MgSn2Bi2 (R-3m)

MgSn2Bi2 was derived from MgSn2As2 (R-3m; itself a constructed crystal) by replacing As by Bi.

The geometry is from r2SCAN (our DFT code, 500 eV cutoff) under symmetry constraints. Single-point runs followed with PBEsol+SOC (VASP). Values from the hybrid HSE06 (our DFT code) and PBEsol (our DFT code) follow a separate relaxation.

Computing times, on virtual CPUs of a shared AMD EPYC server
Method | k-points | One run
r2SCAN (our DFT code) | 10×10×10 | 91 s on 1 CPU
PBEsol (our DFT code) | 10×10×10 | 46 s on 1 CPU
PBEsol+SOC (VASP) | 10×10×10 | not given
r2SCAN+D3(BJ) (VASP) | 10×10×10 | not given
OFR2 (VASP) | 10×10×10 | not given
HSE06 (our DFT code) | 8×8×8 | 36 s on 8 CPUs
One run is the wall time to compute the 5-atom cell from scratch, at fixed geometry with those k-points, plus any analysis of its bands, orbitals and charges, which differs between methods.

A machine-learned potential finds that this structure, once disturbed, distorts and gains at least 25 meV per atom. HSE06 tends to make a metal's bands too wide and its moments too large, so a GGA is often nearer to measurement. The density of states is a broadened average over interpolated bands, and can be 20% or more from the value at the Fermi level itself.

Property | Method and value
Formation energy (eV/atom) | r2SCAN gives 0.007, HSE06 gives 0.004, PBEsol gives −0.038
Volume per atom (Å³) | r2SCAN gives 30.12, HSE06 gives 29.89, PBEsol gives 29.29
Bulk modulus (GPa) | r2SCAN gives 41, PBEsol gives 43
Density of states at E_F (states/eV per atom) | r2SCAN gives 0.28, HSE06 gives 0.29, PBEsol gives 0.36, PBEsol+SOC gives 0.42
Shear modulus (GPa) | r2SCAN gives 22, PBEsol gives 19
Debye temperature from elasticity (K) | r2SCAN gives 182, PBEsol gives 170
Highest phonon at Γ (cm⁻¹) | HSE06 gives 157, PBEsol gives 156

It has no band gap in r2SCAN, and the states at the Fermi level are mainly Sn p and Bi p. It has none in HSE06 either.

At 0 K, PBEsol finds no imaginary vibration at the zone centre.

data_MgSn2Bi2
_symmetry_space_group_name_H-M 'R-3m'
_symmetry_Int_Tables_number 166
_cell_length_a 4.42
_cell_length_b 4.42
_cell_length_c 26.704
_cell_angle_alpha 90
_cell_angle_beta 90
_cell_angle_gamma 120
loop_
_atom_site_label
_atom_site_fract_x
_atom_site_fract_y
_atom_site_fract_z
Mg1 0 0 0
Bi1 0 0 0.4001
Sn1 0 0 0.2041